Relaxed surfaces of LaPdAs (P63/mmc)

Miller indices refer to the conventional cell with roughly a = 4.4 Å, c = 8.0 Å. A slab's termination, or an adsorbate's site, needn't be the most stable one. Unless it was free, the lattice is the bulk crystal's, which may come from another functional.

A (10-12) slab (8 As, 8 La and 8 Pd atoms), relaxed in RPBE:
24
Lattice="4.4612 0 0 0 11.1878 0 0 0 24.9533" pbc="T T F"
As 2.231 3.548 7.965
Pd 0 9.019 8.122
La 0 5.65 8.295
La 2.231 0.214 8.478
As 2.231 8.069 8.492
Pd 0 2.418 8.667
Pd 2.231 6.45 10.543
As 0 0.834 10.677
La 2.231 3.178 11.057
La 0 8.722 11.079
As 0 5.532 11.501
Pd 2.231 11.095 11.546
Pd 0 3.789 13.408
As 2.231 9.353 13.452
La 0 0.518 13.896
La 2.231 6.163 13.874
As 2.231 2.862 14.276
Pd 0 8.435 14.411
Pd 2.231 1.278 16.286
La 0 3.483 16.475
As 0 6.815 16.461
La 2.231 9.235 16.658
Pd 2.231 5.865 16.831
As 0 0.148 16.988

A (10-12) slab with H added as an adsorbate (16 As, 1 H, 16 La and 16 Pd atoms), relaxed in RPBE with the first 24 atoms held:
49
Lattice="8.9224 0 0 0 11.1878 0 0 0 24.9533" pbc="T T F"
As 2.231 3.548 6.715
As 6.692 3.548 6.715
Pd 0 9.019 6.872
Pd 4.461 9.019 6.872
La 0 5.65 7.045
La 4.461 5.65 7.045
La 2.231 0.214 7.228
La 6.692 0.214 7.228
As 2.231 8.069 7.242
As 6.692 8.069 7.242
Pd 0 2.418 7.417
Pd 4.461 2.418 7.417
Pd 2.231 6.45 9.293
Pd 6.692 6.45 9.293
As 0 0.834 9.427
As 4.461 0.834 9.427
La 2.231 3.178 9.807
La 6.692 3.178 9.807
La 0 8.722 9.829
La 4.461 8.722 9.829
As 0 5.532 10.251
As 4.461 5.532 10.251
Pd 2.231 11.095 10.296
Pd 6.692 11.095 10.296
As 2.231 9.321 12.147
Pd 4.465 3.813 12.179
Pd 8.919 3.813 12.179
As 6.692 9.326 12.158
La 4.473 0.542 12.642
La 8.911 0.542 12.642
La 2.231 6.155 12.652
La 6.692 6.154 12.659
As 2.231 2.834 12.995
As 6.692 2.883 13.073
Pd 0.003 8.511 13.185
Pd 4.458 8.511 13.184
Pd 2.231 1.182 14.979
As 0.076 6.712 15.023
As 4.385 6.712 15.023
Pd 6.692 1.254 15.053
La 0.099 3.456 15.291
La 4.363 3.457 15.291
La 2.231 9.156 15.399
La 6.692 9.225 15.395
As 4.464 0.098 15.712
As 8.92 0.097 15.712
Pd 6.692 6.036 15.654
Pd 2.231 5.701 15.866
H 2.231 4.101 16.6

A (10-12) slab with H added as an adsorbate (16 As, 1 H, 16 La and 16 Pd atoms), relaxed in RPBE with the first 24 atoms held:
49
Lattice="8.9224 0 0 0 11.1878 0 0 0 24.9533" pbc="T T F"
As 2.231 3.548 6.715
As 6.692 3.548 6.715
Pd 0 9.019 6.872
Pd 4.461 9.019 6.872
La 0 5.65 7.045
La 4.461 5.65 7.045
La 2.231 0.214 7.228
La 6.692 0.214 7.228
As 2.231 8.069 7.242
As 6.692 8.069 7.242
Pd 0 2.418 7.417
Pd 4.461 2.418 7.417
Pd 2.231 6.45 9.293
Pd 6.692 6.45 9.293
As 0 0.834 9.427
As 4.461 0.834 9.427
La 2.231 3.178 9.807
La 6.692 3.178 9.807
La 0 8.722 9.829
La 4.461 8.722 9.829
As 0 5.532 10.251
As 4.461 5.532 10.251
Pd 2.231 11.095 10.296
Pd 6.692 11.095 10.296
As 2.231 9.318 12.149
As 6.692 9.313 12.145
Pd 0.001 3.838 12.201
Pd 4.46 3.838 12.201
La 0.017 0.564 12.644
La 4.444 0.564 12.644
La 2.231 6.169 12.616
La 6.692 6.159 12.62
As 2.231 2.827 12.997
As 6.692 2.882 13.047
Pd -0.001 8.554 13.232
Pd 4.462 8.554 13.232
As 0.005 6.6 14.914
As 4.456 6.6 14.914
Pd 6.692 1.314 15.05
Pd 2.231 1.321 15.176
La 0.08 3.469 15.289
La 4.382 3.469 15.289
La 6.692 9.249 15.394
La 2.231 9.301 15.364
As 4.495 0.102 15.684
As 8.889 0.102 15.684
Pd 6.692 6.15 15.817
Pd 2.231 6.193 15.845
H 2.231 2.887 16.281

A (10-12) slab with O added as an adsorbate (16 As, 16 La, 1 O and 16 Pd atoms), relaxed in RPBE with the first 24 atoms held:
49
Lattice="8.9224 0 0 0 11.1878 0 0 0 24.9533" pbc="T T F"
As 2.231 3.548 6.715
As 6.692 3.548 6.715
Pd 0 9.019 6.872
Pd 4.461 9.019 6.872
La 0 5.65 7.045
La 4.461 5.65 7.045
La 2.231 0.214 7.228
La 6.692 0.214 7.228
As 2.231 8.069 7.242
As 6.692 8.069 7.242
Pd 0 2.418 7.417
Pd 4.461 2.418 7.417
Pd 2.231 6.45 9.293
Pd 6.692 6.45 9.293
As 0 0.834 9.427
As 4.461 0.834 9.427
La 2.231 3.178 9.807
La 6.692 3.178 9.807
La 0 8.722 9.829
La 4.461 8.722 9.829
As 0 5.532 10.251
As 4.461 5.532 10.251
Pd 2.231 11.095 10.296
Pd 6.692 11.095 10.296
As 2.231 9.306 12.125
Pd 4.497 3.808 12.197
Pd 8.886 3.808 12.197
As 6.692 9.372 12.153
La 6.692 6.245 12.459
La 4.483 0.547 12.668
La 8.901 0.547 12.668
La 2.231 6.159 12.699
As 2.231 2.838 13.01
Pd 4.467 8.475 13.133
Pd 8.917 8.475 13.133
As 6.692 3.131 13.4
Pd 2.231 1.02 14.901
Pd 6.692 1.147 15.018
Pd 6.692 5.376 15.074
As 4.54 6.82 15.143
As 8.844 6.82 15.143
La 2.231 9.099 15.366
La 6.692 9.057 15.412
La 0.309 3.404 15.568
La 4.153 3.404 15.568
Pd 2.231 6.008 15.648
As 4.485 0.058 15.703
As 8.898 0.058 15.703
O 2.231 3.831 16.521

A (10-12) slab (16 As, 16 La and 16 Pd atoms), relaxed in RPBE with the first 24 atoms held:
48
Lattice="8.9224 0 0 0 11.1878 0 0 0 24.9533" pbc="T T F"
As 2.231 3.548 6.715
As 6.692 3.548 6.715
Pd 0 9.019 6.872
Pd 4.461 9.019 6.872
La 0 5.65 7.045
La 4.461 5.65 7.045
La 2.231 0.214 7.228
La 6.692 0.214 7.228
As 2.231 8.069 7.242
As 6.692 8.069 7.242
Pd 0 2.418 7.417
Pd 4.461 2.418 7.417
Pd 2.231 6.45 9.293
Pd 6.692 6.45 9.293
As 0 0.834 9.427
As 4.461 0.834 9.427
La 2.231 3.178 9.807
La 6.692 3.178 9.807
La 0 8.722 9.829
La 4.461 8.722 9.829
As 0 5.532 10.251
As 4.461 5.532 10.251
Pd 2.231 11.095 10.296
Pd 6.692 11.095 10.296
Pd 0.003 3.8 12.165
Pd 4.458 3.8 12.165
As 2.231 9.355 12.206
As 6.692 9.354 12.201
La -0.001 0.523 12.647
La 4.462 0.523 12.647
La 2.231 6.168 12.624
La 6.692 6.164 12.62
As 2.231 2.86 13.03
As 6.692 2.862 13.016
Pd 4.463 8.44 13.162
Pd 8.921 8.44 13.162
Pd 2.231 1.284 15.049
Pd 6.692 1.285 15.036
La 4.463 3.484 15.231
La 8.921 3.484 15.231
As 4.464 6.825 15.211
As 8.919 6.825 15.211
La 2.231 9.239 15.414
La 6.692 9.246 15.412
Pd 2.231 5.881 15.578
Pd 6.692 5.853 15.574
As 0 0.158 15.74
As 4.461 0.158 15.74
